Relaxed surfaces of Al3FeNbSc (Cm)

Miller indices refer to the conventional cell with roughly a = 9.0 Å, b = 5.2 Å, c = 8.8 Å, beta = 109.8°. A slab's termination, or an adsorbate's site, needn't be the most stable one. Unless it was free, the lattice is the bulk crystal's, which may come from another functional.

A (110) slab (36 Al, 12 Fe, 12 Nb and 12 Sc atoms), relaxed in r2SCAN with the first 24 atoms held:
72
Lattice="5.1161 0 0 0.1362 17.0972 0 0 0 27.1622" pbc="T T F"
Al 2.588 0.74 11.837
Al 0.098 9.289 11.837
Sc 5.114 4.696 12.616
Sc 2.624 13.245 12.616
Al 2.524 3.144 12.905
Fe 1.261 7.332 12.886
Al 3.765 7.426 12.868
Al 5.15 11.693 12.905
Fe 3.887 15.881 12.886
Al 1.275 15.975 12.868
Nb 5.072 1.526 13.17
Nb 2.582 10.074 13.17
Fe 2.44 5.504 13.921
Fe 5.066 14.053 13.921
Nb 2.453 0.879 14.773
Nb 5.079 9.427 14.773
Al 2.488 7.819 15.015
Al 5.114 16.367 15.015
Al 1.24 3.538 15.063
Al 3.754 3.536 15.061
Al 1.264 12.084 15.061
Al 3.866 12.087 15.063
Sc 5.054 6.321 15.326
Sc 2.564 14.87 15.326
Al 2.729 8.543 7.639
Al 0.239 17.092 7.639
Sc 2.579 3.937 8.21
Sc 5.206 12.485 8.21
Al 5.104 2.382 8.302
Al 2.614 10.931 8.302
Al 1.23 6.616 8.37
Al 3.857 15.164 8.37
Fe 3.825 6.61 8.635
Fe 1.335 15.159 8.635
Nb 2.543 0.708 8.933
Nb 5.169 9.257 8.933
Fe 5.035 4.717 9.518
Fe 2.545 13.265 9.518
Nb 5.07 0.106 10.514
Nb 2.58 8.654 10.514
Al 1.238 2.721 10.581
Al 3.844 2.718 10.597
Al 1.354 11.266 10.597
Al 3.864 11.269 10.581
Al 5.153 6.999 10.653
Al 2.663 15.547 10.653
Sc 2.546 5.5 10.919
Sc 5.172 14.048 10.919
Al 5.082 1.537 16.164
Al 2.592 10.085 16.164
Sc 2.5 5.503 17.08
Sc 5.126 14.051 17.08
Al 5.04 3.928 17.333
Al 1.131 8.225 17.284
Fe 3.751 8.165 17.349
Al 2.55 12.476 17.333
Fe 1.261 16.714 17.349
Al 3.757 16.774 17.284
Nb 2.473 2.317 17.501
Nb 5.099 10.866 17.501
Fe 4.96 6.301 18.367
Fe 2.47 14.85 18.367
Nb 5.007 1.552 18.92
Nb 2.517 10.101 18.92
Al 2.423 0.278 19.504
Al 1.18 4.212 19.535
Al 3.724 4.16 19.52
Al 5.049 8.827 19.504
Al 1.234 12.708 19.52
Al 3.807 12.76 19.535
Sc 2.525 7.115 19.691
Sc 5.151 15.664 19.691

A (110) slab (36 Al, 12 Fe, 12 Nb and 12 Sc atoms, net moment 0.2 μB), relaxed in r2SCAN with the first 26 atoms held:
72
Lattice="5.1161 0 0 0.1362 17.0972 0 0 0 28.0601" pbc="T T F"
Al 2.588 0.74 11.837
Al 0.098 9.289 11.837
Sc 5.114 4.696 12.616
Sc 2.624 13.245 12.616
Al 2.524 3.144 12.905
Fe 1.261 7.332 12.886
Al 3.765 7.426 12.868
Al 5.15 11.693 12.905
Fe 3.887 15.881 12.886
Al 1.275 15.975 12.868
Nb 5.072 1.526 13.17
Nb 2.582 10.074 13.17
Fe 2.44 5.504 13.921
Fe 5.066 14.053 13.921
Nb 2.453 0.879 14.773
Nb 5.079 9.427 14.773
Al 2.488 7.819 15.015
Al 5.114 16.367 15.015
Al 1.24 3.538 15.063
Al 3.754 3.536 15.061
Al 1.264 12.084 15.061
Al 3.866 12.087 15.063
Sc 5.054 6.321 15.326
Sc 2.564 14.87 15.326
Al 5.096 1.541 16.223
Al 2.606 10.09 16.223
Al 2.723 8.525 7.648
Sc 2.594 3.83 8.201
Sc 5.165 12.517 8.201
Al 5.118 2.02 8.347
Al 1.223 6.581 8.345
Al 2.58 10.929 8.279
Al 3.911 15.276 8.424
Fe 3.818 6.577 8.629
Fe 1.335 15.308 8.669
Nb 5.155 9.253 8.925
Nb 2.545 0.735 9.009
Fe 5.036 4.695 9.521
Fe 2.507 13.292 9.485
Nb 5.085 0.064 10.47
Nb 2.574 8.652 10.504
Al 1.235 2.712 10.593
Al 3.855 2.705 10.608
Al 5.153 7.001 10.639
Al 1.332 11.272 10.579
Al 3.845 11.266 10.568
Al 2.688 15.532 10.684
Sc 2.543 5.485 10.895
Sc 5.186 14.051 10.91
Sc 2.493 5.51 17.046
Sc 5.134 14.041 17.052
Al 5.03 3.936 17.343
Al 1.119 8.225 17.286
Al 2.56 12.496 17.33
Fe 1.287 16.686 17.301
Al 3.794 16.774 17.309
Fe 3.733 8.161 17.385
Nb 2.468 2.299 17.459
Nb 5.122 10.882 17.509
Fe 4.944 6.316 18.396
Fe 2.479 14.835 18.357
Nb 2.482 10.143 18.934
Nb 4.974 1.687 19.053
Al 2.368 0.037 19.493
Al 3.717 4.319 19.532
Al 1.161 4.374 19.539
Al 5.041 8.862 19.497
Al 1.244 12.745 19.516
Al 3.822 12.745 19.532
Sc 2.495 7.152 19.691
Sc 5.123 15.609 19.68
Al 2.407 2.308 20.406

A (20-1) slab (36 Al, 12 Fe, 12 Nb and 12 Sc atoms), relaxed in r2SCAN with the first 24 atoms held:
72
Lattice="5.1661 0 0 0 17.0419 0 0 0 27.1101" pbc="T T F"
Al 0 7.724 11.808
Al 2.583 16.245 11.808
Sc 2.583 4.011 12.545
Sc 0 12.532 12.545
Al 1.271 1.236 12.843
Al 3.895 1.236 12.843
Fe 0 5.421 12.797
Al 1.312 9.757 12.843
Al 3.854 9.757 12.843
Fe 2.583 13.942 12.797
Nb 2.583 7.12 13.082
Nb 0 15.641 13.082
Fe 0 3.243 13.826
Fe 2.583 11.764 13.826
Nb 0 7.786 14.734
Nb 2.583 16.307 14.734
Al 1.264 5.168 14.945
Al 3.902 5.168 14.945
Al 1.319 13.689 14.945
Al 3.847 13.689 14.945
Al 0 0.884 14.982
Al 2.583 9.405 14.982
Sc 2.583 2.434 15.302
Sc 0 10.955 15.302
Al 2.583 8.371 7.564
Al 0 16.892 7.564
Sc 0 4.822 8.146
Sc 2.583 13.343 8.146
Al 1.289 1.975 8.341
Al 3.877 1.975 8.341
Al 1.294 10.496 8.341
Al 3.872 10.496 8.341
Fe 2.583 6.199 8.519
Fe 0 14.72 8.519
Nb 0 7.853 8.869
Nb 2.583 16.373 8.869
Fe 2.583 3.961 9.387
Fe 0 12.482 9.387
Nb 2.583 8.466 10.45
Nb 0 16.987 10.45
Al 2.583 1.61 10.552
Al 1.308 5.848 10.61
Al 3.858 5.848 10.61
Al 0 10.131 10.552
Al 1.275 14.369 10.61
Al 3.891 14.369 10.61
Sc 0 3.146 10.884
Sc 2.583 11.667 10.884
Al 2.583 7.04 16.107
Al 0 15.561 16.107
Sc 0 3.272 16.987
Sc 2.583 11.793 16.987
Fe 2.583 4.708 17.11
Fe 0 13.229 17.11
Al 1.325 0.509 17.283
Al 3.841 0.509 17.283
Al 1.258 9.03 17.283
Al 3.908 9.03 17.283
Nb 0 6.416 17.361
Nb 2.583 14.937 17.361
Fe 2.583 2.562 18.233
Fe 0 11.083 18.233
Nb 2.583 7.097 18.859
Nb 0 15.618 18.859
Al 1.304 4.577 19.283
Al 3.862 4.577 19.283
Al 1.279 13.098 19.283
Al 3.887 13.098 19.283
Al 0 8.331 19.541
Al 2.583 16.852 19.541
Sc 0 1.631 19.65
Sc 2.583 10.152 19.65

A (11-1) slab (36 Al, 12 Fe, 12 Nb and 12 Sc atoms), relaxed in r2SCAN with the first 24 atoms held:
72
Lattice="5.1161 0 0 0.2366 17.8061 0 0 0 25.9888" pbc="T T F"
Sc 5.154 4.52 11.688
Nb 2.682 8.847 11.662
Sc 5.273 13.423 11.688
Nb 2.801 17.751 11.662
Al 5.132 1.484 12.228
Al 2.588 5.975 12.156
Al 5.25 10.387 12.228
Al 2.707 14.879 12.156
Sc 2.606 2.976 12.742
Nb 5.179 7.495 12.738
Sc 2.725 11.879 12.742
Nb 5.298 16.398 12.738
Al 1.246 0.762 14.298
Al 3.849 0.763 14.301
Fe 5.048 3.037 14.275
Fe 3.869 5.137 14.275
Al 1.257 5.228 14.307
Al 2.706 7.357 14.327
Al 1.364 9.665 14.298
Al 3.967 9.666 14.301
Fe 5.167 11.94 14.275
Fe 3.988 14.04 14.275
Al 1.375 14.131 14.307
Al 2.825 16.26 14.327
Sc 2.601 6.013 7.614
Sc 2.719 14.916 7.614
Al 2.579 2.814 7.74
Al 2.697 11.718 7.74
Nb 0.037 1.369 7.761
Al 5.201 7.491 7.819
Nb 0.155 10.272 7.761
Al 5.319 16.394 7.819
Sc 0.067 4.388 8.544
Sc 0.186 13.291 8.544
Nb 2.558 0.038 8.741
Nb 2.676 8.941 8.741
Al 3.835 2.261 10.043
Fe 2.546 4.512 9.982
Al 3.954 11.164 10.043
Fe 2.664 13.415 9.982
Al 1.337 2.257 10.056
Fe 1.381 6.607 10.057
Al 3.907 6.667 10.079
Al 0.184 8.813 10.131
Al 1.456 11.16 10.056
Fe 1.499 15.51 10.057
Al 4.025 15.57 10.079
Al 0.302 17.716 10.131
Nb 5.197 7.389 15.816
Nb 5.315 16.292 15.816
Sc 2.55 3.033 15.916
Sc 2.668 11.936 15.916
Al 5.057 4.503 16.349
Al 5.175 13.406 16.349
Al 2.632 8.852 16.464
Al 2.75 17.756 16.464
Nb 2.568 6.006 16.946
Nb 2.687 14.909 16.946
Sc 5.092 1.487 17.071
Sc 5.211 10.39 17.071
Fe 1.324 3.689 18.322
Fe 1.442 12.592 18.322
Fe 2.489 1.607 18.399
Al 0.108 5.932 18.448
Fe 2.607 10.51 18.399
Al 0.227 14.836 18.448
Al 3.791 3.75 18.585
Al 1.349 8.178 18.597
Al 3.905 8.154 18.573
Al 3.91 12.653 18.585
Al 1.468 17.081 18.597
Al 4.023 17.057 18.573

A (001) slab (12 Al, 4 Fe, 4 Nb and 4 Sc atoms, net moment 0.6 μB), relaxed in r2SCAN with the first 12 atoms held:
24
Lattice="5.1161 0 0 2.5078 4.4593 0 0 0 30.1401" pbc="T T F"
Nb 0.063 0.037 11.717
Al 2.706 1.583 12.108
Nb 5.19 3.036 12.641
Al 1.364 0.798 14.278
Al 3.967 0.8 14.281
Al 2.642 3.065 14.281
Sc 5.233 3.061 15.859
Fe 0.051 0.03 16.42
Sc 2.665 1.559 16.971
Fe 6.495 3.799 18.404
Al 5.214 1.522 18.5
Al 3.883 3.799 18.5
Sc 2.599 1.52 7.507
Fe 5.033 2.944 7.994
Sc 0.027 0.016 8.596
Fe 3.847 2.25 9.964
Al 6.363 2.255 10.099
Al 5.084 4.441 10.099
Nb 2.672 1.563 20.078
Al 5.361 3.136 20.489
Nb 0.216 0.126 21.151
Al 3.99 2.334 22.59
Al 2.757 0.147 22.655
Al 1.48 2.33 22.655
